Relaxed point defects in MgCdSi2As4 (I-4)

Each is one defect in a periodic cell, named by the atoms that it adds and removes. Nearby atoms may have rearranged, and its site needn't be the most stable one. Unless it was free, the lattice is the bulk crystal's, which may come from another functional.

One interstitial N atom (As24Cd6Mg6NSi12, charge -3), loosely relaxed in r2SCAN:
49
Lattice="-8.8696 2.9565 -5.4115 -2.9565 8.8696 5.4115 2.9565 8.8696 -5.4115" pbc="T T T"
Cd -5.962 8.772 -8.07
Si -3 11.812 -8.091
Cd -5.977 14.797 -8.124
As -4.455 10.576 -6.709
As -7.521 13.181 -6.668
As -7.402 7.158 -6.523
Mg -2.927 8.791 -5.528
Si 0.009 11.74 -5.473
Si -5.98 11.875 -5.439
Mg -3.009 14.792 -5.358
Si -5.902 5.905 -5.325
As -7.194 4.395 -4.057
As -1.308 10.309 -4.119
As -7.192 10.355 -4.066
As -4.745 13.351 -4.082
As -7.107 16.267 -4.076
As -4.633 7.428 -4.038
As 1.285 7.493 -3.981
Cd -3.029 11.809 -2.834
Si -5.923 8.889 -2.718
Si -0.032 8.924 -2.708
Cd -3.021 5.892 -2.622
Cd -8.889 11.804 -2.623
Si -5.868 14.884 -2.647
Cd -3.002 17.737 -2.478
As -1.463 13.521 -1.621
As -1.407 1.836 -1.437
As -4.528 4.19 -1.257
As -7.391 7.647 -1.343
As -1.485 7.633 -1.336
As -10.432 10.114 -1.295
As -4.479 10.157 -1.331
As -7.389 13.576 -1.33
As -4.37 15.891 -1.201
Mg -0.132 0.087 -0.046
Mg -0.017 5.958 0.001
Si -8.871 8.907 0.024
Si -2.996 8.862 -0.006
Mg -5.969 11.846 -0.002
Mg -0.212 12.065 0.122
Si -2.493 14.337 0.377
As -1.716 4.46 1.238
As -4.265 7.414 1.318
As -1.664 10.224 1.298
N -1.493 13.222 1.267
As -7.607 10.379 1.375
As -4.364 13.29 1.36
Si -2.497 12.227 2.29
Si -2.959 5.932 2.588

One interstitial N atom (As24Cd6Mg6NSi12, charge -1), loosely relaxed in r2SCAN:
49
Lattice="-8.8696 2.9565 -5.4115 -2.9565 8.8696 5.4115 2.9565 8.8696 -5.4115" pbc="T T T"
Mg -5.94 11.724 -10.757
Cd -5.87 8.951 -8.104
Si -2.964 11.815 -8.098
Cd -5.99 14.783 -8.098
As -7.327 7.103 -6.794
As -4.397 10.608 -6.658
As -7.534 13.275 -6.549
Mg -2.874 8.781 -5.489
Si -5.905 5.877 -5.386
Si -5.974 11.89 -5.432
Mg -2.945 14.798 -5.371
As -1.246 10.322 -4.171
As -7.192 4.39 -4.053
As -4.656 7.433 -4.103
As -7.196 10.343 -4.112
As -4.706 13.37 -4.106
As -7.06 16.295 -3.959
As 1.202 7.517 -3.864
Cd -3.06 11.769 -2.902
Si -5.93 8.895 -2.736
Cd -8.897 11.826 -2.701
Cd -2.942 17.65 -2.658
Cd -3.032 5.993 -2.592
Si -0.026 9.052 -2.611
Si -5.857 14.768 -2.62
As -1.124 13.175 -1.851
As -1.447 1.623 -1.283
As -4.483 4.206 -1.296
As -7.352 7.609 -1.346
As -1.484 7.735 -1.321
As -10.36 10.079 -1.313
As -4.487 10.18 -1.344
As -7.35 13.492 -1.291
As -4.289 15.863 -1.216
Mg 0.107 5.976 -0.242
N -1.461 13.848 -0.138
Si -2.93 2.953 -0.044
Si -8.818 8.865 0.017
Si -2.988 8.941 -0.007
Mg -5.878 11.856 0.091
Mg -0.234 12.239 0.316
Si -2.846 14.682 0.319
As -1.527 4.479 1.086
As -4.154 7.38 1.295
As -7.574 10.353 1.387
As -1.736 10.394 1.354
As -4.285 13.297 1.549
Si -2.771 5.884 2.505
Si -2.989 11.777 2.773

One interstitial N atom (As24Cd6Mg6NSi12, charge +1), loosely relaxed in r2SCAN:
49
Lattice="-8.8696 2.9565 -5.4115 -2.9565 8.8696 5.4115 2.9565 8.8696 -5.4115" pbc="T T T"
Mg -5.914 11.678 -10.688
Cd -5.835 8.852 -8.036
Si -2.94 11.76 -8.032
Cd -5.857 14.69 -8.047
As -7.321 7.071 -6.725
As -4.46 10.611 -6.633
As -7.562 13.235 -6.627
Mg -8.718 8.916 -5.585
Mg -2.927 8.854 -5.39
Si -6.025 11.901 -5.385
Si -5.856 17.698 -5.353
Si -5.889 5.85 -5.336
Mg -2.909 14.802 -5.341
As -4.726 13.377 -4.093
As -7.154 16.22 -4.053
As -7.13 4.319 -4.019
As -4.648 7.405 -4.046
As -7.197 10.341 -4.049
As -1.193 10.361 -4.037
As 1.205 7.354 -3.903
Cd -3.204 11.603 -2.952
Si -5.93 8.859 -2.699
Cd -8.882 11.843 -2.658
Si -0.005 8.91 -2.616
Si -5.943 14.751 -2.617
Cd -2.898 17.582 -2.595
Cd -3.063 5.949 -2.535
As -1.782 14.073 -2.274
As -7.336 7.586 -1.295
As -1.47 7.662 -1.295
As -10.327 10.061 -1.276
As -4.507 10.127 -1.264
As -1.409 1.561 -1.229
As -4.468 4.152 -1.208
As -7.346 13.462 -1.227
As -4.405 15.876 -1.165
N -1.694 13.765 -0.488
Si -2.873 2.932 0.002
Si -2.887 8.977 0.002
Mg -0.325 12.268 0.029
Mg -5.919 11.796 0.159
Si -2.997 14.591 0.325
As -1.409 4.374 1.149
As -4.041 7.371 1.293
As -1.653 10.442 1.356
As -7.572 10.264 1.47
As -4.317 13.208 1.631
Si -2.585 5.884 2.457
Si -2.951 11.736 2.829

One interstitial N atom (As24Cd6Mg6NSi12, charge +3), loosely relaxed in r2SCAN:
49
Lattice="-8.8696 2.9565 -5.4115 -2.9565 8.8696 5.4115 2.9565 8.8696 -5.4115" pbc="T T T"
Mg -5.905 11.753 -10.645
Si -2.957 11.805 -8.061
Cd -5.831 8.759 -7.994
Cd -5.875 14.739 -8.023
As -4.46 10.608 -6.702
As -7.548 13.181 -6.686
As -7.39 7.123 -6.631
Mg -2.969 8.883 -5.47
Mg -8.866 8.861 -5.382
Si -6.026 11.838 -5.434
Si 0.004 11.806 -5.376
Si -5.883 5.899 -5.33
As -4.719 13.32 -4.16
As -4.586 7.407 -4.061
As -1.189 10.202 -4.12
As -7.197 10.324 -4.051
As -7.111 16.21 -4.06
As -7.13 4.402 -4.003
As 1.306 7.311 -3.894
Cd -3.121 11.546 -3.03
Si -5.875 8.893 -2.73
Cd -8.819 11.872 -2.66
Si -5.904 14.692 -2.694
Si 0.02 8.815 -2.637
Cd -3.046 5.954 -2.515
As -2.006 13.995 -2.145
As -3.954 15.571 -1.463
As -7.336 7.646 -1.347
As -1.458 7.635 -1.26
As -10.364 10.135 -1.269
As -4.482 10.179 -1.293
As -4.482 4.161 -1.227
As -7.321 13.525 -1.219
As -1.41 1.632 -1.146
N -1.655 13.576 -0.416
Mg -5.895 5.962 -0.01
Si -8.829 8.853 0.023
Si -2.868 9.021 -0.041
Mg -0.249 12.116 0.046
Mg -5.907 11.831 0.133
Si -2.855 14.487 0.459
As -4.163 7.524 1.24
As -1.691 4.399 1.399
As -7.614 10.333 1.414
As -1.66 10.408 1.422
As -4.316 13.193 1.665
Si -2.774 6.143 2.482
Cd -5.858 8.949 2.784
Si -2.946 11.743 2.874

One interstitial N atom (As24Cd6Mg6NSi12, charge -2, atomic moments summing to 0.6 μB), loosely relaxed in r2SCAN:
49
Lattice="-8.8696 2.9565 -5.4115 -2.9565 8.8696 5.4115 2.9565 8.8696 -5.4115" pbc="T T T"
Cd -5.987 8.801 -8.143
Si -3.007 11.792 -8.114
Cd -5.979 14.775 -8.112
As -4.477 10.553 -6.726
As -7.394 7.175 -6.551
As -7.524 13.185 -6.639
Mg -2.927 8.775 -5.514
Si 0.016 11.729 -5.479
Si -5.983 11.866 -5.424
Mg -2.999 14.784 -5.365
Si -5.899 5.901 -5.334
As -7.196 4.393 -4.065
As -1.297 10.296 -4.121
As -7.202 10.353 -4.058
As -4.717 13.331 -4.073
As -4.644 7.427 -4.044
As 1.268 7.549 -4.042
As -7.064 16.268 -4.034
Cd -3.013 11.787 -2.807
Si -5.932 8.883 -2.717
Si -0.037 8.931 -2.676
Cd -3.05 5.895 -2.604
Cd -8.904 11.828 -2.643
Si -5.835 14.844 -2.631
Cd -2.958 17.732 -2.504
As -1.448 13.495 -1.579
As -1.394 1.849 -1.46
As -4.543 4.155 -1.261
As -7.386 7.627 -1.345
As -1.489 7.628 -1.328
As -10.414 10.102 -1.304
As -4.486 10.143 -1.331
As -7.388 13.569 -1.332
As -4.322 15.891 -1.197
Mg -0.086 0.102 -0.097
Mg -0.028 5.957 0.014
Si -8.855 8.892 0.016
Si -3.001 8.865 -0.008
Mg -5.989 11.818 -0.007
Mg -0.184 12.105 0.186
Si -2.57 14.42 0.355
As -1.713 4.433 1.245
As -4.248 7.394 1.322
As -1.689 10.277 1.289
N -1.525 13.332 1.301
As -7.601 10.351 1.38
As -4.399 13.288 1.353
Si -2.542 12.253 2.303
Si -2.947 5.912 2.6

One interstitial N atom (As24Cd6Mg6NSi12, atomic moments summing to 0.5 μB), loosely relaxed in r2SCAN:
49
Lattice="-8.8696 2.9565 -5.4115 -2.9565 8.8696 5.4115 2.9565 8.8696 -5.4115" pbc="T T T"
Mg -5.916 11.716 -10.715
Cd -5.819 8.873 -8.082
Cd -5.876 14.751 -8.06
Si -2.939 11.8 -8.049
As -7.312 7.1 -6.752
As -4.458 10.635 -6.662
As -7.571 13.282 -6.634
Mg -8.742 8.935 -5.624
Mg -2.922 8.826 -5.48
Si -5.883 5.878 -5.359
Si -6.025 11.93 -5.414
Mg -2.908 14.821 -5.308
As -1.187 10.305 -4.165
As -4.644 7.439 -4.072
As -7.207 10.36 -4.087
As -4.708 13.355 -4.109
As -7.138 4.363 -4.033
As -7.108 16.229 -4.047
As 1.231 7.416 -3.891
Cd -3.115 11.591 -2.983
Si -5.92 8.902 -2.716
Cd -8.892 11.856 -2.68
Cd -3.05 5.99 -2.551
Si 0.003 8.968 -2.647
Si -5.892 14.745 -2.628
Cd -2.883 17.602 -2.602
As -1.654 13.766 -2.191
As -1.403 1.612 -1.257
As -7.313 7.618 -1.299
As -1.464 7.718 -1.324
As -10.323 10.082 -1.273
As -4.496 10.181 -1.296
As -7.342 13.479 -1.255
As -4.467 4.199 -1.229
As -4.352 15.873 -1.195
N -1.599 13.792 -0.356
Si -2.875 2.959 -0.022
Si -2.923 8.977 -0.017
Si -8.796 8.859 0.055
Mg -5.902 11.837 0.146
Mg -0.308 12.266 0.074
Si -2.925 14.634 0.326
As -1.445 4.431 1.142
As -4.059 7.41 1.297
As -1.673 10.443 1.335
As -7.556 10.305 1.466
As -4.301 13.265 1.61
Si -2.64 5.926 2.48
Si -2.948 11.77 2.795

One interstitial N atom (As24Cd6Mg6NSi12, charge +2, atomic moments summing to 0.6 μB), loosely relaxed in r2SCAN:
49
Lattice="-8.8696 2.9565 -5.4115 -2.9565 8.8696 5.4115 2.9565 8.8696 -5.4115" pbc="T T T"
Mg -5.898 11.75 -10.662
Si -2.969 11.814 -8.067
Cd -5.841 8.778 -8.014
Cd -5.89 14.755 -8.031
As -4.463 10.608 -6.701
As -7.55 13.196 -6.673
As -7.386 7.126 -6.637
Mg -2.941 8.852 -5.517
Mg -8.873 8.858 -5.386
Si -6.04 11.843 -5.44
Si 0.003 11.812 -5.379
Si -5.875 17.718 -5.387
Si -5.878 5.897 -5.34
As -1.196 10.195 -4.151
As -4.709 13.311 -4.198
As -4.583 7.414 -4.072
As -7.195 10.324 -4.059
As -7.141 4.411 -4.014
As -7.091 16.208 -4.034
As 1.296 7.35 -3.893
Cd -3.108 11.57 -3.058
Si -5.868 8.906 -2.726
Cd -8.84 11.845 -2.652
Si -5.872 14.667 -2.698
Si 0.005 8.845 -2.628
Cd -3.042 5.969 -2.507
As -1.961 13.944 -2.096
As -3.941 15.556 -1.457
As -7.332 7.65 -1.349
As -1.461 7.653 -1.251
As -10.374 10.119 -1.263
As -4.466 10.208 -1.312
As -1.416 1.632 -1.151
As -4.486 4.166 -1.234
As -7.32 13.513 -1.233
N -1.62 13.558 -0.345
Mg -5.903 5.963 -0.019
Si -2.901 9.014 -0.029
Mg -5.899 11.833 0.135
Mg -0.231 12.099 0.102
Si -2.829 14.489 0.48
As -4.183 7.517 1.23
As -1.698 4.415 1.379
As -7.619 10.337 1.416
As -1.675 10.399 1.425
As -4.312 13.205 1.676
Si -2.837 6.114 2.513
Cd -5.856 8.938 2.773
Si -2.947 11.741 2.878

One interstitial Co atom (As24Cd6CoMg6Si12, charge +3, atomic moments summing to 3.1 μB), loosely relaxed in r2SCAN:
49
Lattice="-8.8696 2.9565 -5.4115 -2.9565 8.8696 5.4115 2.9565 8.8696 -5.4115" pbc="T T T"
Cd -5.912 8.837 -8.141
Si -3.092 11.836 -8.1
Cd -5.936 14.798 -8.092
As -7.405 7.166 -6.721
As -4.479 10.563 -6.737
As -7.434 13.098 -6.737
Si -5.908 5.89 -5.433
Mg -8.853 8.883 -5.407
Mg -2.999 8.886 -5.434
Si -5.942 11.844 -5.422
Mg -8.853 14.831 -5.413
Si 0.001 11.828 -5.302
Mg -8.843 20.539 -5.306
As -7.212 4.437 -4.107
As -4.679 7.412 -4.122
As -7.168 10.34 -4.097
As -1.287 10.306 -4.085
As -4.634 13.316 -4.123
As -7.121 16.278 -4.099
As 1.184 7.364 -4.027
Co -2.815 2.934 -2.754
Si -5.91 8.877 -2.753
Si -5.9 14.773 -2.77
Cd -2.972 6.035 -2.719
Si -0.024 8.887 -2.692
Cd -8.876 11.824 -2.748
Cd -2.972 11.834 -2.716
Si 0.004 14.794 -2.665
Cd -2.948 17.659 -2.683
As -4.432 4.154 -1.386
As -7.318 7.611 -1.363
As -4.442 10.091 -1.367
As -7.388 13.552 -1.402
As -1.415 1.7 -1.262
As -1.447 7.619 -1.306
As -10.319 10.134 -1.318
As -1.483 13.528 -1.322
As -4.518 16.036 -1.333
Mg -5.939 11.814 -0.213
Si -2.977 14.828 -0.053
Mg -5.885 5.957 0.018
Si -8.806 8.842 -0.035
Si -2.965 8.873 -0.013
As -1.682 10.366 1.283
As -4.242 13.206 1.347
As -1.696 4.492 1.355
As -4.18 7.383 1.355
As -7.598 10.478 1.396
Si -2.868 11.797 2.7

One interstitial Co atom (As24Cd6CoMg6Si12, charge +1, atomic moments summing to 1.8 μB), loosely relaxed in r2SCAN:
49
Lattice="-8.8696 2.9565 -5.4115 -2.9565 8.8696 5.4115 2.9565 8.8696 -5.4115" pbc="T T T"
Cd -5.906 8.926 -8.127
As -7.387 7.213 -6.72
As -4.395 10.598 -6.723
As -7.401 13.124 -6.717
Si -5.994 17.662 -5.485
Si -5.897 5.938 -5.42
Mg -8.846 8.901 -5.389
Mg -2.95 8.91 -5.379
Si -5.909 11.855 -5.415
Mg -3.052 14.87 -5.351
Si -0.012 11.907 -5.314
As -7.155 4.419 -4.121
As -4.661 7.433 -4.078
As 1.239 7.448 -4.075
As -7.139 10.353 -4.077
As -4.671 13.338 -4.057
As -7.186 16.235 -4.061
As -1.24 10.36 -4.047
Cd -2.952 17.608 -2.779
Si -5.93 3.001 -2.682
Cd -8.853 5.882 -2.729
Cd -2.92 6.005 -2.695
Si -5.903 8.891 -2.711
Si 0.02 8.907 -2.682
Cd -8.846 11.84 -2.698
Cd -2.955 11.858 -2.688
Si -5.916 14.793 -2.695
Si 0.003 14.79 -2.682
Co -3.629 2.531 -2.582
As -1.525 1.799 -1.351
As -7.388 7.623 -1.371
As -1.415 7.65 -1.301
As -4.426 10.124 -1.339
As -10.38 10.158 -1.327
As -7.366 13.549 -1.325
As -1.461 13.55 -1.308
As -4.475 16.065 -1.304
As -4.444 4.352 -1.217
Mg -5.846 11.867 -0.078
Mg -0.047 0.019 -0.024
Si -2.938 8.895 -0.007
Mg -0.024 11.832 0.022
Si -2.958 14.815 -0.003
As -7.637 10.354 1.114
As -4.163 7.347 1.294
As -4.204 13.316 1.347
As -1.67 4.5 1.379
As -1.715 10.378 1.364
Si -2.922 11.885 2.712

One interstitial Co atom (As24Cd6CoMg6Si12, charge -1), relaxed in r2SCAN:
49
Lattice="-8.8696 2.9565 -5.4115 -2.9565 8.8696 5.4115 2.9565 8.8696 -5.4115" pbc="T T T"
Mg -5.91 11.767 -10.763
Cd -5.865 8.786 -8.066
As -7.417 7.117 -6.663
As -4.394 10.578 -6.732
As -7.391 13.137 -6.716
Si -5.834 5.914 -5.44
Mg -2.917 8.869 -5.411
Si -5.891 11.848 -5.421
Si -5.904 17.704 -5.419
As -7.11 4.397 -4.115
As -4.579 7.371 -4.073
As -7.131 10.307 -4.12
As -1.212 10.345 -4.1
As -4.608 13.332 -4.1
As -7.126 16.201 -4.076
As 1.243 7.369 -3.979
Co 0.286 5.242 -3.242
Cd -2.772 5.84 -2.785
Cd -8.837 5.915 -2.766
Si -5.875 8.827 -2.76
Cd -8.875 11.779 -2.759
Si -5.882 2.946 -2.715
Si 0.03 8.92 -2.691
Cd -2.916 11.84 -2.723
Si -5.846 14.778 -2.705
Cd -2.895 17.732 -2.643
As -4.387 4.203 -1.367
As -7.342 7.607 -1.355
As -1.454 7.656 -1.356
As -4.441 10.11 -1.387
As -7.367 13.52 -1.405
As -1.409 13.539 -1.378
As -1.379 1.707 -1.316
As -10.355 10.106 -1.324
As -4.396 16.013 -1.287
Mg -6.091 11.666 -0.158
Mg 0.02 5.952 -0.107
Si -2.907 2.947 -0.031
Mg -5.862 5.9 -0.046
Si -2.957 8.882 -0.014
Mg -0.035 11.856 0.036
Si -2.938 14.672 0.022
As -4.356 13.061 1.076
As -1.649 4.48 1.266
As -4.196 7.368 1.309
As -1.694 10.344 1.325
As -7.615 10.297 1.366
Si -2.938 11.875 2.629
Si -2.921 5.904 2.65

One interstitial Co atom (As24Cd6CoMg6Si12, charge -3), loosely relaxed in r2SCAN:
49
Lattice="-8.8696 2.9565 -5.4115 -2.9565 8.8696 5.4115 2.9565 8.8696 -5.4115" pbc="T T T"
Cd -6.07 8.807 -8.28
Si -2.984 11.75 -8.157
As -4.494 10.478 -6.856
As -7.452 13.026 -6.864
As -7.275 7.007 -6.733
Mg -2.926 8.833 -5.539
Si -5.956 11.791 -5.516
Si -5.796 5.843 -5.41
Mg -8.749 20.361 -5.185
As 1.042 7.216 -4.298
As -7.249 10.272 -4.217
As -4.706 13.321 -4.187
As -7.204 16.234 -4.22
As -7.134 4.383 -4.09
As -4.624 7.453 -4.089
As -1.283 10.308 -4.141
As -0.951 4.887 -3.209
Si -0.031 8.767 -2.862
Cd -8.894 5.918 -2.798
Cd -2.99 11.841 -2.764
Cd -8.782 11.922 -2.766
Si -5.941 14.824 -2.791
Si -5.93 8.94 -2.74
Cd -3.261 5.941 -2.49
Co -2.235 3.175 -2.228
As -1.451 13.567 -1.47
As -4.429 16.069 -1.504
As -7.334 7.592 -1.393
As -1.533 7.67 -1.357
As -10.272 10.129 -1.426
As -4.509 10.233 -1.273
As -7.181 13.472 -1.26
As -4.569 4.051 -1.242
As -1.267 1.404 -1.023
Mg -0.074 5.767 -0.347
Mg -0.054 11.832 -0.177
Si -3.379 14.312 -0.22
Si -8.817 8.871 -0.075
Si -2.861 2.859 -0.047
Mg -5.871 5.94 -0.001
Si -2.949 8.956 -0.023
Mg -5.43 12.204 0.381
As -1.697 4.477 1.223
As -7.552 10.48 1.184
As -4.187 7.439 1.309
As -1.715 10.451 1.319
Si -2.908 5.926 2.625
Cd -5.864 9.101 2.669
Si -3.006 11.683 2.878

One interstitial Co atom (As24Cd6CoMg6Si12, charge -2, atomic moments summing to 0.3 μB), relaxed in r2SCAN:
49
Lattice="-8.8696 2.9565 -5.4115 -2.9565 8.8696 5.4115 2.9565 8.8696 -5.4115" pbc="T T T"
Mg -5.911 11.753 -10.761
Cd -5.882 8.771 -8.063
As -4.394 10.559 -6.721
As -7.399 13.155 -6.706
As -7.424 7.121 -6.617
Si -5.812 5.893 -5.449
Mg -2.914 8.842 -5.406
Si -5.907 11.841 -5.43
Si -5.901 17.704 -5.419
As -7.1 4.384 -4.109
As -7.161 10.308 -4.136
As -1.223 10.35 -4.093
As -4.612 13.337 -4.128
As -7.119 16.202 -4.059
As -4.574 7.348 -4.048
As 1.24 7.372 -3.969
Co 0.28 5.259 -3.217
Cd -2.741 5.811 -2.793
Cd -8.822 5.914 -2.771
Si -5.883 8.839 -2.783
Cd -8.885 11.803 -2.774
Si -5.89 2.941 -2.701
Si 0.028 8.933 -2.69
Cd -2.944 11.841 -2.743
Si -5.826 14.765 -2.704
Cd -2.888 17.733 -2.635
As -4.38 4.198 -1.366
As -7.334 7.615 -1.355
As -1.467 7.667 -1.368
As -4.468 10.123 -1.389
As -7.336 13.5 -1.402
As -1.404 13.521 -1.414
As -1.373 1.708 -1.304
As -10.351 10.101 -1.334
As -4.374 15.995 -1.277
Mg -0.003 5.957 -0.164
Mg -5.845 5.905 -0.051
Mg -6.096 11.657 -0.138
Si -2.907 2.948 -0.022
Si -2.961 8.919 -0.035
Si -2.897 14.639 0.03
Mg -0.046 11.871 0.056
As -4.353 13.064 1.049
As -1.638 4.482 1.27
As -4.189 7.389 1.299
As -1.724 10.372 1.341
As -7.62 10.292 1.382
Si -2.924 5.902 2.63
Si -2.946 11.92 2.655

One interstitial Co atom (As24Cd6CoMg6Si12, atomic moments summing to 1.1 μB), loosely relaxed in r2SCAN:
49
Lattice="-8.8696 2.9565 -5.4115 -2.9565 8.8696 5.4115 2.9565 8.8696 -5.4115" pbc="T T T"
Cd -5.804 8.869 -8.078
As -7.374 7.135 -6.712
As -4.364 10.597 -6.709
As -7.38 13.113 -6.73
Mg -8.837 8.894 -5.458
Si -5.841 5.883 -5.415
Mg -2.912 8.867 -5.403
Si -5.89 11.845 -5.415
Si -5.898 17.705 -5.427
Mg -8.844 20.627 -5.362
As -7.127 4.393 -4.097
As -4.599 7.378 -4.088
As -7.128 10.319 -4.103
As -1.215 10.342 -4.091
As -4.621 13.34 -4.099
As -7.142 16.211 -4.095
As 1.227 7.374 -4.017
Co 0.282 5.229 -3.241
Cd -2.81 5.867 -2.782
Si -5.882 8.832 -2.751
Cd -8.881 11.8 -2.751
Si -5.871 2.955 -2.714
Cd -8.838 5.919 -2.743
Si 0.023 8.911 -2.691
Cd -2.931 11.84 -2.73
Si -5.863 14.79 -2.716
As -4.38 4.21 -1.369
As -4.424 10.094 -1.389
As -7.366 13.528 -1.397
As -1.407 13.523 -1.376
As -1.401 1.68 -1.284
As -7.336 7.603 -1.348
As -1.438 7.636 -1.343
As -10.346 10.103 -1.332
As -4.412 16.038 -1.319
Mg -6.095 11.642 -0.184
Si -2.917 2.95 -0.017
Mg -5.863 5.895 -0.043
Si -2.956 8.866 -0.009
Mg -0.008 11.828 0.008
Si -2.954 14.69 -0.04
As -4.355 13.072 1.072
As -1.657 4.466 1.289
As -4.196 7.359 1.312
As -1.699 10.36 1.318
As -7.62 10.303 1.359
Si -2.92 5.906 2.662
Cd -5.855 8.868 2.737
Si -2.954 11.825 2.69

One interstitial Co atom (As24Cd6CoMg6Si12, charge +2, atomic moments summing to 2.6 μB), loosely relaxed in r2SCAN:
49
Lattice="-8.8696 2.9565 -5.4115 -2.9565 8.8696 5.4115 2.9565 8.8696 -5.4115" pbc="T T T"
Cd -5.923 8.861 -8.149
Si -3.052 11.822 -8.119
Cd -5.93 14.768 -8.09
As -7.399 7.192 -6.716
As -4.456 10.559 -6.744
As -7.429 13.096 -6.711
Si -5.913 5.898 -5.434
Mg -8.863 8.859 -5.363
Mg -2.985 8.898 -5.409
Si -5.927 11.831 -5.423
Mg -8.861 14.818 -5.387
Mg -8.864 20.605 -5.378
Si -0.011 11.803 -5.271
As -7.199 4.423 -4.105
As -4.669 7.403 -4.115
As 1.191 7.392 -4.06
As -7.14 10.321 -4.086
As -4.645 13.328 -4.121
As -7.118 16.284 -4.101
As -1.287 10.302 -4.026
Co -2.853 2.948 -2.933
Cd -8.863 11.817 -2.753
Si -5.9 14.79 -2.76
Cd -2.964 6.041 -2.68
Si -5.899 8.857 -2.736
Si -0.009 8.87 -2.664
Cd -2.976 11.857 -2.695
Si -0.006 14.79 -2.662
Cd -2.967 17.652 -2.71
As -4.413 4.138 -1.35
As -7.336 7.597 -1.363
As -4.429 10.084 -1.361
As -7.393 13.565 -1.409
As -1.474 1.714 -1.288
As -1.43 7.613 -1.27
As -10.329 10.136 -1.329
As -1.478 13.533 -1.303
As -4.513 16.055 -1.324
Mg -5.927 11.835 -0.265
Si -8.823 8.845 -0.063
Si -2.986 14.828 -0.056
Mg -5.884 5.934 -0.012
Si -2.957 8.87 0.007
As -4.189 7.36 1.338
As -7.615 10.443 1.333
As -1.697 10.368 1.322
As -1.716 4.468 1.382
As -4.198 13.244 1.358
Si -2.884 11.815 2.729
